Relaxed structures: SrAl2C2

Biaxial strain was applied to SrAl2C2 in the (0001) plane. Positive strain is tensile. Indices refer to the conventional cell of the ordered crystal (P-3m1). The atoms and the rest of the lattice relaxed, so that the only stress is the imposed one.

SrAl2C2 (P-3m1), relaxed in PBEsol (Quantum ESPRESSO):
{"group": "P-3m1", "cell": {"a": 3.508, "c": 6.533}, "sites": [["Al", "2d", "1/3", "2/3", 0.3711], ["C", "2d", "1/3", "2/3", 0.7011], ["Sr", "1a", 0, 0, 0]]}

SrAl2C2 (P-3m1), relaxed in LAK (VASP):
{"group": "P-3m1", "cell": {"a": 3.53, "c": 6.601}, "sites": [["Al", "2d", "1/3", "2/3", 0.3747], ["C", "2d", "1/3", "2/3", 0.6979], ["Sr", "1a", 0, 0, 0]]}

SrAl2C2 (P-3m1), -1% biaxial strain in the (0001) plane, relaxed in r2SCAN (VASP):
{"group": "P-3m1", "cell": {"a": 3.483, "c": 6.61}, "sites": [["Al", "2d", "1/3", "2/3", 0.3732], ["C", "2d", "1/3", "2/3", 0.6984], ["Sr", "1a", 0, 0, 0]]}

SrAl2C2 (P-3m1), -1% biaxial strain in the (0001) plane, relaxed in PBEsol (Quantum ESPRESSO):
{"group": "P-3m1", "cell": {"a": 3.473, "c": 6.558}, "sites": [["Al", "2d", "1/3", "2/3", 0.3708], ["C", "2d", "1/3", "2/3", 0.7013], ["Sr", "1a", 0, 0, 0]]}

SrAl2C2 (P-3m1), -1% biaxial strain in the (0001) plane, relaxed in LAK (VASP):
{"group": "P-3m1", "cell": {"a": 3.494, "c": 6.624}, "sites": [["Al", "2d", "1/3", "2/3", 0.3743], ["C", "2d", "1/3", "2/3", 0.698], ["Sr", "1a", 0, 0, 0]]}

SrAl2C2 (P-3m1), -0.5% biaxial strain in the (0001) plane, relaxed in r2SCAN (VASP):
{"group": "P-3m1", "cell": {"a": 3.501, "c": 6.599}, "sites": [["Al", "2d", "1/3", "2/3", 0.3734], ["C", "2d", "1/3", "2/3", 0.6983], ["Sr", "1a", 0, 0, 0]]}

SrAl2C2 (P-3m1), -0.5% biaxial strain in the (0001) plane, relaxed in PBEsol (Quantum ESPRESSO):
{"group": "P-3m1", "cell": {"a": 3.49, "c": 6.546}, "sites": [["Al", "2d", "1/3", "2/3", 0.371], ["C", "2d", "1/3", "2/3", 0.7012], ["Sr", "1a", 0, 0, 0]]}

SrAl2C2 (P-3m1), -0.5% biaxial strain in the (0001) plane, relaxed in LAK (VASP):
{"group": "P-3m1", "cell": {"a": 3.512, "c": 6.612}, "sites": [["Al", "2d", "1/3", "2/3", 0.3745], ["C", "2d", "1/3", "2/3", 0.6979], ["Sr", "1a", 0, 0, 0]]}

SrAl2C2 (P-3m1), +0.5% biaxial strain in the (0001) plane, relaxed in r2SCAN (VASP):
{"group": "P-3m1", "cell": {"a": 3.536, "c": 6.576}, "sites": [["Al", "2d", "1/3", "2/3", 0.3738], ["C", "2d", "1/3", "2/3", 0.6982], ["Sr", "1a", 0, 0, 0]]}

SrAl2C2 (P-3m1), +0.5% biaxial strain in the (0001) plane, relaxed in PBEsol (Quantum ESPRESSO):
{"group": "P-3m1", "cell": {"a": 3.525, "c": 6.521}, "sites": [["Al", "2d", "1/3", "2/3", 0.3713], ["C", "2d", "1/3", "2/3", 0.701], ["Sr", "1a", 0, 0, 0]]}

SrAl2C2 (P-3m1), +0.5% biaxial strain in the (0001) plane, relaxed in LAK (VASP):
{"group": "P-3m1", "cell": {"a": 3.547, "c": 6.589}, "sites": [["Al", "2d", "1/3", "2/3", 0.3749], ["C", "2d", "1/3", "2/3", 0.6979], ["Sr", "1a", 0, 0, 0]]}

SrAl2C2 (P-3m1), +1% biaxial strain in the (0001) plane, relaxed in r2SCAN (VASP):
{"group": "P-3m1", "cell": {"a": 3.554, "c": 6.564}, "sites": [["Al", "2d", "1/3", "2/3", 0.374], ["C", "2d", "1/3", "2/3", 0.6982], ["Sr", "1a", 0, 0, 0]]}

SrAl2C2 (P-3m1), +1% biaxial strain in the (0001) plane, relaxed in PBEsol (Quantum ESPRESSO):
{"group": "P-3m1", "cell": {"a": 3.543, "c": 6.508}, "sites": [["Al", "2d", "1/3", "2/3", 0.3715], ["C", "2d", "1/3", "2/3", 0.701], ["Sr", "1a", 0, 0, 0]]}

SrAl2C2 (P-3m1), +1% biaxial strain in the (0001) plane, relaxed in LAK (VASP):
{"group": "P-3m1", "cell": {"a": 3.565, "c": 6.578}, "sites": [["Al", "2d", "1/3", "2/3", 0.3751], ["C", "2d", "1/3", "2/3", 0.6979], ["Sr", "1a", 0, 0, 0]]}

SrAl2C2 (P-3m1), +1% biaxial strain in the (0001) plane, other dimensions held, relaxed in r2SCAN (VASP):
{"group": "P-3m1", "cell": {"a": 3.554, "c": 6.587}, "sites": [["Al", "2d", "1/3", "2/3", 0.3741], ["C", "2d", "1/3", "2/3", 0.6979], ["Sr", "1a", 0, 0, 0]]}

SrAl2C2 (P-3m1), +1% biaxial strain in the (0001) plane, other dimensions held, relaxed in PBEsol (Quantum ESPRESSO):
{"group": "P-3m1", "cell": {"a": 3.543, "c": 6.533}, "sites": [["Al", "2d", "1/3", "2/3", 0.3716], ["C", "2d", "1/3", "2/3", 0.7006], ["Sr", "1a", 0, 0, 0]]}

SrAl2C2 (P-3m1), +1% biaxial strain in the (0001) plane, other dimensions held, relaxed in LAK (VASP):
{"group": "P-3m1", "cell": {"a": 3.565, "c": 6.601}, "sites": [["Al", "2d", "1/3", "2/3", 0.3752], ["C", "2d", "1/3", "2/3", 0.6976], ["Sr", "1a", 0, 0, 0]]}
